Relaxed surfaces of ZrTi2O6 (P1)

Miller indices refer to the conventional cell with roughly a = 4.7 Å, b = 5.7 Å, c = 15.2 Å, alpha = 90.0°, beta = 89.1°, gamma = 89.9°. A slab's termination, or an adsorbate's site, needn't be the most stable one. Unless it was free, the lattice is the bulk crystal's, which may come from another functional.

A (010) slab with NH3 added as an adsorbate (3 H, 1 N, 96 O, 32 Ti and 16 Zr atoms), relaxed in r2SCAN with the first 48 atoms held:
148
Lattice="9.4428 0 0 -0.313 14.9983 0 0 0 24.9541" pbc="T T F"
O 3.431 8.594 6.223
O 8.153 8.595 6.222
O 5.943 1.549 6.301
O 1.221 1.55 6.3
O 0.872 6.256 6.326
O 5.593 6.256 6.326
O 1.09 11.61 6.262
O 5.811 11.609 6.263
O 3.349 13.548 6.324
O 8.069 13.55 6.324
O 3.402 3.571 6.373
O 8.125 3.571 6.374
Zr -0.15 10.116 6.868
Zr 4.57 10.116 6.868
Zr 0.071 0.083 7.045
Zr 4.792 0.081 7.045
Ti 4.541 4.921 7.003
Ti 9.262 4.92 7.003
Zr 2.198 7.46 7.349
Zr 6.921 7.461 7.349
Ti 2.264 2.568 7.424
Ti 6.983 2.567 7.424
Ti 2.214 12.552 7.359
Ti 6.936 12.553 7.358
O 3.272 5.835 7.949
O 7.994 5.835 7.949
O 1.181 9.151 7.919
O 5.902 9.151 7.919
O 3.201 10.989 7.918
O 7.923 10.989 7.918
O 1.175 14.049 7.907
O 5.897 14.049 7.907
O 3.423 1.104 8.002
O 8.144 1.104 8.001
O 1.006 3.983 7.995
O 5.726 3.983 7.996
O 1.224 1.48 9.021
O 5.945 1.48 9.021
O 3.353 8.398 9.15
O 8.075 8.398 9.15
O 1.074 11.647 9.143
O 5.795 11.647 9.143
O 3.318 13.452 9.079
O 8.04 13.452 9.079
O 3.103 3.435 9.163
O 7.824 3.435 9.163
O 1.094 6.643 9.183
O 5.815 6.643 9.183
Ti 2.188 10.059 9.527
Ti 6.927 10.061 9.527
Ti 2.063 14.971 9.516
Ti 6.804 14.975 9.52
Ti 2.174 5.064 9.606
Ti 6.91 5.069 9.606
Zr 4.615 2.519 10.108
Zr 9.334 2.512 10.121
Ti -0.193 12.538 10.2
Ti 4.527 12.538 10.179
Ti 4.544 7.533 10.263
Ti 9.271 7.542 10.275
O 1.02 9.121 10.633
O 5.747 9.115 10.622
O 3.488 10.895 10.574
O 8.197 10.902 10.602
O 0.831 14.165 10.621
O 5.554 14.166 10.608
O 3.573 0.795 10.681
O 8.291 0.801 10.716
O 0.899 4.245 10.692
O 5.62 4.248 10.677
O 3.361 5.941 10.711
O 8.083 5.956 10.709
O 1.076 1.737 11.846
O 3.596 8.392 11.82
O 8.326 8.415 11.826
O 0.96 11.717 11.782
O 5.688 11.757 11.811
O 3.423 13.265 11.837
O 5.781 1.742 11.869
O 3.491 3.361 11.923
O 8.197 3.39 11.918
O 0.782 6.549 11.894
O 5.492 6.574 11.896
O 8.142 13.317 11.855
Ti 4.588 4.942 12.322
Zr 4.633 10.082 12.341
Zr 4.722 0.032 12.395
Ti 9.319 4.93 12.356
Zr -0.084 10.084 12.419
Zr 0.032 0.073 12.472
Zr 2.289 7.345 12.924
Zr 6.992 7.396 12.917
Ti 2.309 2.509 13.047
Ti 6.966 2.585 13.036
Ti 2.203 12.454 12.951
Ti 6.907 12.55 12.963
O 5.787 4.101 13.439
O 1.081 13.906 13.414
O 5.815 14.029 13.445
O 3.369 1.021 13.497
O 1.03 3.995 13.492
O 3.341 5.695 13.497
O 8.091 5.78 13.492
O 1.233 9.005 13.492
O 5.982 9.107 13.472
O 3.211 10.933 13.474
O 8.103 1.131 13.579
O 7.994 11.092 13.554
O 1.098 1.22 14.462
O 0.991 11.338 14.501
O 5.836 1.37 14.603
O 3.387 8.392 14.649
O 8.096 8.465 14.627
O 5.699 11.434 14.573
O 3.216 13.417 14.551
O 7.923 13.526 14.557
O 3.172 3.369 14.732
O 7.856 3.464 14.674
O 1.128 6.477 14.679
O 5.828 6.555 14.674
Ti 2.122 9.883 15.136
Ti 1.879 14.727 15.145
Ti 2.168 4.922 15.231
Ti 6.884 5.012 15.226
Ti 6.803 9.891 15.153
Ti 6.652 14.852 15.171
Ti 9.058 12.259 15.319
Zr 9.244 2.337 15.445
Ti 4.4 12.342 15.454
Ti 4.533 7.401 15.62
Ti 9.283 7.431 15.551
Zr 4.53 2.289 15.702
O 3.3 11.034 16.132
O 7.992 11.03 16.148
O 0.753 13.604 16.071
O 5.521 13.773 16.139
O 3.209 0.799 16.225
O 1.013 3.868 16.19
O 5.75 4.032 16.19
O 3.391 6.038 16.202
O 8.14 6.132 16.195
O 1.019 8.846 16.166
O 5.71 8.858 16.179
O 8.028 0.941 16.279
H 6.404 1.466 17.649
N 5.423 1.705 17.811
H 4.961 0.88 18.18
H 5.404 2.44 18.511

A (010) slab with NH3 added as an adsorbate (3 H, 1 N, 96 O, 32 Ti and 16 Zr atoms), relaxed in r2SCAN with the first 48 atoms held:
148
Lattice="9.4428 0 0 -0.313 14.9983 0 0 0 24.9541" pbc="T T F"
O 3.43 0.98 6.222
O 8.152 0.981 6.222
O 1.071 4.029 6.235
O 5.791 4.028 6.235
O 3.419 6.136 6.262
O 8.141 6.135 6.263
O 1.025 8.954 6.28
O 5.746 8.953 6.28
O 3.342 11.119 6.323
O 8.063 11.118 6.323
O 0.906 13.862 6.314
O 5.628 13.862 6.314
Ti -0.142 7.541 6.812
Ti 4.58 7.542 6.813
Zr 4.604 2.484 6.922
Zr 9.327 2.485 6.921
Ti -0.23 12.481 6.929
Ti 4.492 12.481 6.929
Ti 2.22 5.062 7.228
Ti 6.94 5.061 7.229
Ti 2.165 10.021 7.311
Ti 6.888 10.021 7.312
Ti 2.052 14.94 7.312
Ti 6.774 14.942 7.312
O 1.099 6.589 7.739
O 5.82 6.588 7.739
O 3.161 3.474 7.772
O 7.882 3.474 7.771
O 3.365 8.464 7.775
O 8.087 8.464 7.775
O 1.039 11.556 7.832
O 5.761 11.556 7.831
O 1.219 1.432 7.887
O 5.941 1.432 7.886
O 3.314 13.505 7.875
O 8.036 13.504 7.876
O 3.414 1.052 8.937
O 8.136 1.052 8.937
O 1.015 4.086 8.998
O 5.737 4.086 8.998
O 3.28 5.744 9.005
O 8.001 5.744 9.005
O 1.211 9.185 8.968
O 5.933 9.185 8.968
O 3.183 10.921 9.004
O 7.905 10.921 9.004
O 1.199 14.078 9.037
O 5.92 14.078 9.037
Ti 2.269 2.554 9.416
Ti 7.001 2.559 9.412
Zr 2.208 7.442 9.488
Zr 6.95 7.445 9.492
Ti 2.184 12.502 9.467
Ti 6.916 12.506 9.468
Zr 0.036 0.027 10.047
Zr 4.756 0.02 10.036
Ti 4.567 4.96 10.121
Ti 9.289 4.951 10.137
Zr 4.591 10.076 10.144
Zr -0.131 10.08 10.155
O 3.487 3.373 10.539
O 1.087 1.739 10.614
O 5.801 1.742 10.581
O 8.208 3.368 10.551
O 0.768 6.588 10.569
O 5.486 6.603 10.556
O 3.546 8.385 10.649
O 0.959 11.757 10.643
O 5.685 11.756 10.637
O 3.437 13.265 10.587
O 8.158 13.268 10.608
O 8.266 8.395 10.675
O 8.312 0.805 11.739
O 5.632 4.268 11.741
O 3.606 0.801 11.761
O 0.899 4.229 11.76
O 3.369 5.938 11.777
O 8.081 5.992 11.766
O 0.989 9.086 11.848
O 0.859 14.131 11.831
O 5.572 14.148 11.84
O 5.712 9.113 11.858
O 3.456 10.891 11.888
O 8.173 10.932 11.895
Ti 4.511 7.52 12.196
Ti 9.233 7.538 12.248
Zr 4.654 2.531 12.33
Ti -0.201 12.545 12.29
Ti 4.529 12.527 12.258
Zr 9.351 2.487 12.396
Ti 2.161 5.054 12.843
Ti 6.884 5.112 12.838
Ti 7.094 0.001 12.922
Ti 2.193 10.019 12.943
Ti 2.136 14.91 12.909
Ti 6.886 10.074 12.954
O 3.163 3.475 13.304
O 7.918 3.598 13.285
O 1.02 6.577 13.33
O 5.748 6.651 13.327
O 3.331 8.396 13.349
O 1 11.553 13.343
O 3.346 13.446 13.333
O 6.007 1.477 13.383
O 8.09 8.503 13.41
O 5.705 11.594 13.366
O 8.097 13.555 13.41
O 1.252 1.349 13.479
O 8.24 1.252 14.334
O 1.01 3.884 14.388
O 5.722 3.953 14.373
O 3.506 1.081 14.461
O 3.246 5.828 14.483
O 7.945 5.921 14.474
O 1.188 9.084 14.541
O 3.154 10.951 14.514
O 7.876 11.071 14.517
O 1.216 13.99 14.515
O 5.88 9.169 14.553
O 5.895 14.103 14.583
Ti 2.293 2.528 14.997
Ti 7.03 2.61 14.994
Zr 2.25 7.476 15.147
Ti 2.133 12.457 15.114
Ti 6.955 12.639 15.146
Zr 6.833 7.458 15.156
Zr 0.109 0.107 15.273
Ti 9.273 4.957 15.31
Ti 4.519 4.874 15.377
Zr 9.212 10.042 15.485
Zr 4.753 0.065 15.565
Zr 4.594 10.203 15.58
O 8.168 3.662 16.038
O 6.065 1.578 16.104
O 3.423 3.524 16.075
O 0.887 6.218 16.098
O 5.534 6.175 16.14
O 3.342 13.37 16.103
O 8.108 13.656 16.133
O 1.292 1.488 16.154
O 3.504 8.638 16.236
O 0.99 11.508 16.185
O 5.848 11.678 16.239
O 8.079 8.591 16.266
H 2.896 0.983 17.493
N 3.869 0.718 17.659
H 4.349 1.536 18.019
H 3.556 14.982 18.357

A (010) slab with NH3 added as an adsorbate (3 H, 1 N, 96 O, 32 Ti and 16 Zr atoms), relaxed in r2SCAN with the first 48 atoms held:
148
Lattice="9.4428 0 0 -0.313 14.9983 0 0 0 24.9541" pbc="T T F"
O 3.431 8.594 6.223
O 8.153 8.595 6.222
O 5.943 1.549 6.301
O 1.221 1.55 6.3
O 0.872 6.256 6.326
O 5.593 6.256 6.326
O 1.09 11.61 6.262
O 5.811 11.609 6.263
O 3.349 13.548 6.324
O 8.069 13.55 6.324
O 3.402 3.571 6.373
O 8.125 3.571 6.374
Zr -0.15 10.116 6.868
Zr 4.57 10.116 6.868
Zr 0.071 0.083 7.045
Zr 4.792 0.081 7.045
Ti 4.541 4.921 7.003
Ti 9.262 4.92 7.003
Zr 2.198 7.46 7.349
Zr 6.921 7.461 7.349
Ti 2.264 2.568 7.424
Ti 6.983 2.567 7.424
Ti 2.214 12.552 7.359
Ti 6.936 12.553 7.358
O 3.272 5.835 7.949
O 7.994 5.835 7.949
O 1.181 9.151 7.919
O 5.902 9.151 7.919
O 3.201 10.989 7.918
O 7.923 10.989 7.918
O 1.175 14.049 7.907
O 5.897 14.049 7.907
O 3.423 1.104 8.002
O 8.144 1.104 8.001
O 1.006 3.983 7.995
O 5.726 3.983 7.996
O 1.224 1.48 9.021
O 5.945 1.48 9.021
O 3.353 8.398 9.15
O 8.075 8.398 9.15
O 1.074 11.647 9.143
O 5.795 11.647 9.143
O 3.318 13.452 9.079
O 8.04 13.452 9.079
O 3.103 3.435 9.163
O 7.824 3.435 9.163
O 1.094 6.643 9.183
O 5.815 6.643 9.183
Ti 2.171 10.084 9.524
Ti 6.947 10.065 9.53
Ti 2.046 14.968 9.517
Ti 6.788 14.973 9.516
Ti 2.172 5.051 9.607
Ti 6.926 5.075 9.613
Zr 4.63 2.54 10.108
Zr 9.302 2.478 10.13
Ti 4.511 12.525 10.164
Ti -0.206 12.552 10.215
Ti 4.538 7.539 10.265
Ti -0.143 7.568 10.275
O 3.56 0.821 10.645
O 3.488 10.88 10.569
O 8.202 10.9 10.585
O 0.834 14.161 10.65
O 5.531 14.166 10.594
O 8.236 0.792 10.74
O 0.884 4.237 10.677
O 5.658 4.252 10.706
O 3.399 5.93 10.699
O 8.138 5.959 10.698
O 1.025 9.138 10.662
O 5.767 9.112 10.661
O 0.951 1.707 11.827
O 3.444 3.392 11.833
O 8.331 8.424 11.818
O 0.968 11.682 11.801
O 5.664 11.8 11.805
O 3.383 13.254 11.796
O 8.132 13.33 11.799
O 5.738 1.763 11.892
O 8.12 3.469 11.905
O 0.849 6.596 11.926
O 5.54 6.566 11.934
O 3.604 8.384 11.857
Zr 4.679 0.005 12.328
Ti 4.539 4.975 12.299
Ti 9.262 4.996 12.282
Zr 4.651 10.085 12.329
Zr 9.384 0.043 12.55
Zr -0.061 10.035 12.472
Ti 2.237 2.528 12.914
Ti 6.857 12.644 12.939
Zr 2.337 7.354 13.033
Zr 6.96 7.509 12.962
Ti 2.173 12.465 12.961
Ti 6.881 2.681 13.068
O 3.259 0.972 13.348
O 0.975 4.068 13.411
O 7.968 11.151 13.386
O 5.846 14.182 13.41
O 3.41 5.72 13.508
O 8.157 5.931 13.521
O 3.272 10.984 13.489
O 0.97 13.818 13.512
O 8.079 1.281 13.608
O 5.511 3.995 13.6
O 5.865 9.112 13.604
O 1.235 8.971 13.652
O 1.107 1.306 14.421
O 8.021 13.815 14.421
O 3.005 3.292 14.488
O 8.263 8.809 14.528
O 1.111 11.486 14.513
O 5.859 11.7 14.535
O 3.333 13.606 14.466
O 7.848 3.646 14.601
O 5.86 1.618 14.716
O 1.371 6.543 14.846
O 6.088 6.773 14.819
O 3.488 8.594 14.8
Ti 2.547 0.182 15.099
Ti 7.258 10.429 15.126
Ti 6.905 0.064 15.164
Ti 1.949 4.734 15.157
Ti 2.306 10.103 15.192
Ti 0.019 12.878 15.202
Zr 9.103 2.318 15.355
Ti 7.278 5.369 15.36
Ti 0.117 7.822 15.434
Ti 4.502 12.564 15.415
Zr 4.702 3.09 15.519
Ti 5.094 8.169 15.571
O 8.32 11.554 16.023
O 3.502 1.267 16.081
O 0.774 3.828 16.142
O 5.525 13.905 16.147
O 1.048 14.017 16.113
O 8.454 6.524 16.219
O 3.417 11.223 16.151
O 8.017 0.951 16.3
O 6.117 4.379 16.331
O 3.441 4.789 16.341
O 1.141 9.074 16.272
O 6.142 9.477 16.251
H 3.854 5.668 16.655
N 4.386 7.199 17.121
H 3.544 7.585 17.538
H 5.034 6.99 17.875

A (010) slab (96 O, 32 Ti and 16 Zr atoms), relaxed in r2SCAN with the first 48 atoms held:
144
Lattice="9.4428 0 0 -0.313 14.9983 0 0 0 24.9541" pbc="T T F"
O 3.431 8.594 6.223
O 8.153 8.595 6.222
O 5.943 1.549 6.301
O 1.221 1.55 6.3
O 0.872 6.256 6.326
O 5.593 6.256 6.326
O 1.09 11.61 6.262
O 5.811 11.609 6.263
O 3.349 13.548 6.324
O 8.069 13.55 6.324
O 3.402 3.571 6.373
O 8.125 3.571 6.374
Zr -0.15 10.116 6.868
Zr 4.57 10.116 6.868
Zr 0.071 0.083 7.045
Zr 4.792 0.081 7.045
Ti 4.541 4.921 7.003
Ti 9.262 4.92 7.003
Zr 2.198 7.46 7.349
Zr 6.921 7.461 7.349
Ti 2.264 2.568 7.424
Ti 6.983 2.567 7.424
Ti 2.214 12.552 7.359
Ti 6.936 12.553 7.358
O 3.272 5.835 7.949
O 7.994 5.835 7.949
O 1.181 9.151 7.919
O 5.902 9.151 7.919
O 3.201 10.989 7.918
O 7.923 10.989 7.918
O 1.175 14.049 7.907
O 5.897 14.049 7.907
O 3.423 1.104 8.002
O 8.144 1.104 8.001
O 1.006 3.983 7.995
O 5.726 3.983 7.996
O 1.224 1.48 9.021
O 5.945 1.48 9.021
O 3.353 8.398 9.15
O 8.075 8.398 9.15
O 1.074 11.647 9.143
O 5.795 11.647 9.143
O 3.318 13.452 9.079
O 8.04 13.452 9.079
O 3.103 3.435 9.163
O 7.824 3.435 9.163
O 1.094 6.643 9.183
O 5.815 6.643 9.183
Ti 2.15 10.09 9.511
Ti 6.955 10.064 9.531
Ti 2.044 14.977 9.521
Ti 6.792 14.981 9.511
Ti 2.173 5.041 9.603
Ti 6.918 5.073 9.621
Zr 4.631 2.537 10.119
Zr 9.292 2.469 10.138
Ti -0.213 12.565 10.229
Ti 4.525 12.558 10.159
Ti 4.521 7.517 10.263
Ti -0.142 7.552 10.271
O 3.567 0.812 10.649
O 3.493 10.88 10.567
O 8.209 10.905 10.588
O 0.841 14.157 10.648
O 5.539 14.167 10.596
O 8.233 0.781 10.743
O 0.869 4.239 10.672
O 5.653 4.255 10.703
O 3.39 5.926 10.689
O 8.093 5.997 10.729
O 1.027 9.137 10.65
O 5.767 9.104 10.651
O 0.951 1.697 11.817
O 3.444 3.399 11.82
O 8.331 8.45 11.806
O 1.001 11.679 11.819
O 5.698 11.79 11.818
O 3.41 13.246 11.795
O 8.155 13.322 11.81
O 5.735 1.767 11.899
O 8.111 3.459 11.906
O 0.833 6.597 11.923
O 5.526 6.558 11.928
O 3.597 8.362 11.869
Zr 4.599 10.101 12.228
Zr 4.691 0.003 12.35
Ti 9.282 4.933 12.297
Ti 4.529 4.956 12.324
Zr -0.033 10.032 12.473
Zr 9.388 0.047 12.569
Ti 2.233 2.529 12.912
Zr 7.024 7.412 12.883
Zr 2.294 7.339 13.048
Ti 2.202 12.466 12.984
Ti 6.873 12.642 12.961
Ti 6.861 2.675 13.111
O 3.271 0.979 13.342
O 0.958 4.028 13.398
O 8.035 11.171 13.429
O 5.873 14.172 13.411
O 3.406 5.73 13.523
O 8.173 5.915 13.533
O 3.344 10.999 13.512
O 1 13.83 13.514
O 8.083 1.283 13.613
O 5.524 4.029 13.609
O 1.318 9.045 13.628
O 5.851 9.073 13.57
O 1.128 1.315 14.409
O 3.035 3.304 14.44
O 3.37 13.641 14.45
O 8.062 13.843 14.428
O 8.303 8.822 14.521
O 7.858 3.657 14.609
O 1.179 11.539 14.552
O 5.951 11.713 14.58
O 5.868 1.643 14.709
O 6.087 6.78 14.813
O 1.365 6.587 14.859
O 3.505 8.581 14.928
Ti 2.585 0.218 15.096
Ti 6.933 0.127 15.169
Ti 5.27 8.38 15.208
Ti 2.325 10.13 15.242
Ti 7.389 10.508 15.169
Ti 0.079 12.945 15.208
Ti 2.088 4.755 15.266
Zr 9.156 2.371 15.364
Ti 7.287 5.365 15.389
Ti 4.548 12.596 15.407
Ti 0.119 7.814 15.487
Zr 4.648 3.137 15.601
O 3.521 1.308 16.097
O 8.413 11.61 16.084
O 5.544 13.94 16.141
O 1.097 14.077 16.124
O 0.812 3.824 16.167
O 6.191 9.507 16.232
O 3.465 11.273 16.161
O 8.044 0.995 16.3
O 8.451 6.544 16.254
O 1.133 9.137 16.275
O 6.16 4.391 16.355
O 3.451 4.692 16.371

A (010) slab (48 O, 16 Ti and 8 Zr atoms), relaxed in RPBE with the first 36 atoms held:
72
Lattice="4.7578 0 0 -0.2013 15.2392 0 0 0 25.1811" pbc="T T F"
O 1.29 1.535 10.385
O 3.237 3.454 10.441
O 3.413 13.596 10.42
O 1.185 6.727 10.488
O 3.45 8.479 10.462
O 1.161 11.81 10.478
Ti 2.266 5.101 10.844
Ti 2.23 10.2 10.777
Ti 2.17 15.212 10.772
Zr 4.688 2.533 11.541
Ti -0.159 12.708 11.524
Ti 4.609 7.582 11.598
O 3.519 5.963 11.917
O 1.075 9.264 11.917
O 3.589 11.047 11.876
O 0.943 14.36 11.907
O 3.629 0.766 11.968
O 1.002 4.279 11.972
O 3.662 8.438 13.209
O 1.118 1.728 13.291
O 3.591 3.382 13.326
O 0.891 6.652 13.3
O 1.058 11.909 13.276
O 3.555 13.442 13.27
Zr -0.067 10.19 13.625
Ti -0.042 5.023 13.707
Zr -0.144 15.204 13.71
Ti 2.3 12.657 14.429
Ti 2.371 2.541 14.48
Zr 2.308 7.539 14.458
O 1.144 4.151 14.829
O 3.407 5.809 14.825
O 3.302 11.054 14.842
O 1.293 14.278 14.84
O 3.457 0.967 14.864
O 1.291 9.308 14.877
O 1.278 1.577 7.531
O 0.964 6.368 7.542
O 3.517 8.715 7.462
O 1.172 11.789 7.493
O 3.455 13.754 7.528
O 3.515 3.598 7.585
Zr -0.085 10.249 8.086
Zr 0.087 0.076 8.195
Ti 4.668 4.997 8.21
Ti 2.369 2.604 8.649
Zr 2.287 7.558 8.615
Ti 2.319 12.748 8.573
O 3.316 11.158 9.139
O 3.477 1.046 9.19
O 1.133 4.072 9.187
O 3.385 5.912 9.161
O 1.253 9.289 9.162
O 1.259 14.275 9.151
O 1.27 1.455 16.089
O 3.312 3.468 16.14
O 3.466 8.534 16.149
O 1.131 11.701 16.131
O 3.409 13.627 16.09
O 1.196 6.648 16.186
Ti 2.247 10.138 16.61
Ti 2.162 15.105 16.626
Ti 2.322 5.071 16.693
Ti -0.155 12.618 17.035
Zr 4.691 2.449 17.093
Ti -0.067 7.603 17.114
O 1.113 9.048 17.648
O 3.446 11.218 17.622
O 1.011 14.053 17.641
O 3.478 0.922 17.711
O 1.185 4.045 17.712
O 3.528 6.162 17.668

A (010) slab (48 O, 16 Ti and 8 Zr atoms), relaxed in RPBE with the first 45 atoms held:
72
Lattice="4.7578 0 0 -0.2013 15.2392 0 0 0 25.1811" pbc="T T F"
O 3.517 8.715 6.212
O 1.172 11.789 6.243
O 1.278 1.577 6.281
O 3.515 3.598 6.335
O 0.964 6.368 6.292
O 3.455 13.754 6.278
Zr -0.085 10.249 6.836
Zr 0.087 0.076 6.945
Ti 4.668 4.997 6.96
Ti 2.319 12.748 7.323
Ti 2.369 2.604 7.399
Zr 2.287 7.558 7.365
O 3.477 1.046 7.94
O 1.133 4.072 7.937
O 3.385 5.912 7.911
O 1.253 9.289 7.912
O 3.316 11.158 7.889
O 1.259 14.275 7.901
O 1.29 1.535 9.135
O 3.237 3.454 9.191
O 1.185 6.727 9.238
O 3.45 8.479 9.212
O 1.161 11.81 9.228
O 3.413 13.596 9.17
Ti 2.23 10.2 9.527
Ti 2.17 15.212 9.522
Ti 2.266 5.101 9.594
Zr 4.688 2.533 10.291
Ti 4.609 7.582 10.348
Ti -0.159 12.708 10.274
O 3.589 11.047 10.626
O 3.629 0.766 10.718
O 1.002 4.279 10.722
O 3.519 5.963 10.667
O 1.075 9.264 10.667
O 0.943 14.36 10.657
O 1.118 1.728 12.041
O 3.662 8.438 11.959
O 1.058 11.909 12.026
O 3.555 13.442 12.02
O 3.591 3.382 12.076
O 0.891 6.652 12.05
Zr -0.067 10.19 12.375
Ti -0.042 5.023 12.457
Zr -0.144 15.204 12.46
Ti 2.381 2.551 13.209
Zr 2.319 7.504 13.179
Ti 2.32 12.632 13.168
O 3.467 5.831 13.542
O 1.137 4.11 13.608
O 1.236 9.216 13.647
O 3.333 11.088 13.592
O 1.221 14.22 13.61
O 3.604 1.12 13.695
O 3.287 13.529 14.849
O 1.283 1.298 14.866
O 3.202 3.435 14.875
O 1.121 6.539 14.926
O 3.369 8.446 14.91
O 1.055 11.552 14.896
Ti 2.078 9.95 15.414
Ti 2.08 4.886 15.452
Ti 1.987 14.889 15.46
Zr 4.489 2.148 15.689
Ti 4.454 12.398 15.757
Ti 4.539 7.4 15.854
O 0.987 3.857 16.405
O 3.42 6.063 16.419
O 1.004 8.923 16.437
O 3.351 11.081 16.406
O 0.859 13.864 16.436
O 3.387 0.711 16.499

A (010) slab (48 O, 16 Ti and 8 Zr atoms), relaxed in RPBE with the first 45 atoms held:
72
Lattice="4.7578 0 0 -0.2013 15.2392 0 0 0 25.1811" pbc="T T F"
O 3.478 0.922 6.22
O 1.185 4.045 6.219
O 3.528 6.162 6.263
O 1.113 9.048 6.283
O 3.446 11.218 6.309
O 1.011 14.053 6.29
Zr 4.691 2.449 6.838
Ti -0.067 7.603 6.818
Ti -0.155 12.618 6.896
Ti 2.322 5.071 7.239
Ti 2.247 10.138 7.321
Ti 2.162 15.105 7.305
O 1.196 6.648 7.745
O 1.27 1.455 7.842
O 3.312 3.468 7.792
O 3.466 8.534 7.782
O 1.131 11.701 7.8
O 3.409 13.627 7.841
O 3.457 0.967 9.067
O 1.144 4.151 9.102
O 3.407 5.809 9.106
O 1.291 9.308 9.054
O 3.302 11.054 9.089
O 1.293 14.278 9.091
Ti 2.371 2.541 9.451
Zr 2.308 7.539 9.474
Ti 2.3 12.657 9.502
Ti -0.042 5.023 10.224
Zr -0.144 15.204 10.221
Zr -0.067 10.19 10.306
O 1.118 1.728 10.64
O 3.591 3.382 10.606
O 0.891 6.652 10.631
O 3.662 8.438 10.722
O 1.058 11.909 10.655
O 3.555 13.442 10.662
O 3.629 0.766 11.963
O 1.002 4.279 11.959
O 3.519 5.963 12.014
O 1.075 9.264 12.014
O 0.943 14.36 12.025
O 3.589 11.047 12.055
Ti 4.609 7.582 12.333
Zr 4.688 2.533 12.39
Ti -0.159 12.708 12.407
Ti 2.253 5.122 13.072
Ti 2.228 10.212 13.123
Ti 2.18 15.197 13.131
O 1.116 11.743 13.434
O 3.273 3.496 13.482
O 1.16 6.727 13.47
O 3.463 8.5 13.497
O 3.462 13.655 13.52
O 1.171 1.404 13.624
O 3.437 1.105 14.722
O 1.159 4.089 14.723
O 3.399 5.943 14.766
O 1.289 9.313 14.767
O 3.35 11.219 14.793
O 1.321 14.245 14.763
Ti 2.41 2.66 15.309
Zr 2.348 7.615 15.332
Ti 2.409 12.81 15.419
Zr 0.166 0.182 15.615
Ti -0.052 5.051 15.701
Zr -0.03 10.317 15.83
O 1.293 1.641 16.411
O 3.552 3.648 16.353
O 0.996 6.399 16.384
O 3.554 13.854 16.383
O 3.571 8.772 16.466
O 1.237 11.821 16.465

A (010) slab with H added as an adsorbate (1 H, 96 O, 32 Ti and 16 Zr atoms, net moment 1 μB), relaxed in RPBE with the first 90 atoms held:
145
Lattice="9.5156 0 0 -0.2013 15.2392 0 0 0 25.1811" pbc="T T F"
O 3.517 8.715 6.212
O 8.275 8.715 6.212
O 1.172 11.789 6.243
O 5.93 11.789 6.243
O 1.278 1.577 6.281
O 6.036 1.577 6.281
O 3.515 3.598 6.335
O 8.273 3.598 6.335
O 0.964 6.368 6.292
O 5.722 6.368 6.292
O 3.455 13.754 6.278
O 8.213 13.754 6.278
Zr -0.085 10.249 6.836
Zr 4.672 10.249 6.836
Zr 0.087 0.076 6.945
Zr 4.845 0.076 6.945
Ti 4.668 4.997 6.96
Ti 9.425 4.997 6.96
Ti 2.319 12.748 7.323
Ti 7.077 12.748 7.323
Ti 2.369 2.604 7.399
Ti 7.127 2.604 7.399
Zr 2.287 7.558 7.365
Zr 7.044 7.558 7.365
O 3.477 1.046 7.94
O 8.235 1.046 7.94
O 1.133 4.072 7.937
O 5.891 4.072 7.937
O 3.385 5.912 7.911
O 8.143 5.912 7.911
O 1.253 9.289 7.912
O 6.011 9.289 7.912
O 3.316 11.158 7.889
O 8.074 11.158 7.889
O 1.259 14.275 7.901
O 6.017 14.275 7.901
O 1.29 1.535 9.135
O 6.048 1.535 9.135
O 3.237 3.454 9.191
O 7.995 3.454 9.191
O 1.185 6.727 9.238
O 5.943 6.727 9.238
O 3.45 8.479 9.212
O 8.208 8.479 9.212
O 1.161 11.81 9.228
O 5.919 11.81 9.228
O 3.413 13.596 9.17
O 8.171 13.596 9.17
Ti 2.23 10.2 9.527
Ti 6.988 10.2 9.527
Ti 2.17 15.212 9.522
Ti 6.928 15.212 9.522
Ti 2.266 5.101 9.594
Ti 7.024 5.101 9.594
Zr 4.688 2.533 10.291
Zr 9.445 2.533 10.291
Ti 4.609 7.582 10.348
Ti 9.367 7.582 10.348
Ti -0.159 12.708 10.274
Ti 4.598 12.708 10.274
O 3.589 11.047 10.626
O 8.346 11.047 10.626
O 3.629 0.766 10.718
O 8.387 0.766 10.718
O 1.002 4.279 10.722
O 5.76 4.279 10.722
O 3.519 5.963 10.667
O 8.277 5.963 10.667
O 1.075 9.264 10.667
O 5.832 9.264 10.667
O 0.943 14.36 10.657
O 5.701 14.36 10.657
O 1.118 1.728 12.041
O 5.876 1.728 12.041
O 3.662 8.438 11.959
O 8.419 8.438 11.959
O 1.058 11.909 12.026
O 5.816 11.909 12.026
O 3.555 13.442 12.02
O 8.313 13.442 12.02
O 3.591 3.382 12.076
O 8.349 3.382 12.076
O 0.891 6.652 12.05
O 5.649 6.652 12.05
Zr -0.067 10.19 12.375
Zr 4.691 10.19 12.375
Ti -0.042 5.023 12.457
Ti 4.716 5.023 12.457
Zr -0.144 15.204 12.46
Zr 4.614 15.204 12.46
Ti 2.409 2.459 13.189
Ti 7.094 2.609 13.217
Zr 2.363 7.507 13.218
Zr 7.066 7.539 13.192
Ti 2.288 12.675 13.178
Ti 7.042 12.669 13.159
O 3.471 5.825 13.539
O 3.499 1.001 13.641
O 1.054 3.974 13.618
O 5.815 4.07 13.644
O 8.242 5.831 13.616
O 1.301 9.27 13.639
O 8.113 11.088 13.613
O 1.202 14.227 13.602
O 6.009 14.25 13.599
O 8.372 1.16 13.735
O 5.938 9.183 13.66
O 3.442 11.18 13.68
O 1.336 1.385 14.845
O 6.005 1.38 14.832
O 1.184 11.729 14.844
O 6.013 11.709 14.819
O 3.377 13.67 14.801
O 8.13 13.675 14.823
O 3.2 3.49 14.941
O 7.917 3.478 14.903
O 3.452 8.561 14.943
O 8.273 8.603 14.879
O 6.026 6.711 14.993
O 1.293 6.534 15.084
Ti 1.721 4.651 15.236
Ti 2.215 10.056 15.368
Ti 7.316 10.349 15.351
Ti 6.716 14.926 15.446
Ti 2.27 15.184 15.43
Ti 7.051 5.125 15.537
Zr 9.147 2.067 15.613
Ti 4.509 12.448 15.617
Ti -0.02 12.786 15.711
Zr 4.737 2.537 15.777
Ti 5.031 8.078 15.846
Ti -0.067 7.587 15.874
O 0.762 3.73 16.395
O 1.096 9.057 16.411
O 6.131 9.394 16.447
O 3.454 11.161 16.388
O 8.405 11.389 16.409
O 5.606 13.869 16.405
O 1.072 14.14 16.433
O 8.044 0.7 16.549
O 3.577 0.995 16.478
O 5.861 4.093 16.532
O 8.279 6.168 16.47
O 4.388 7.266 17.357
H 4.78 7.366 18.238
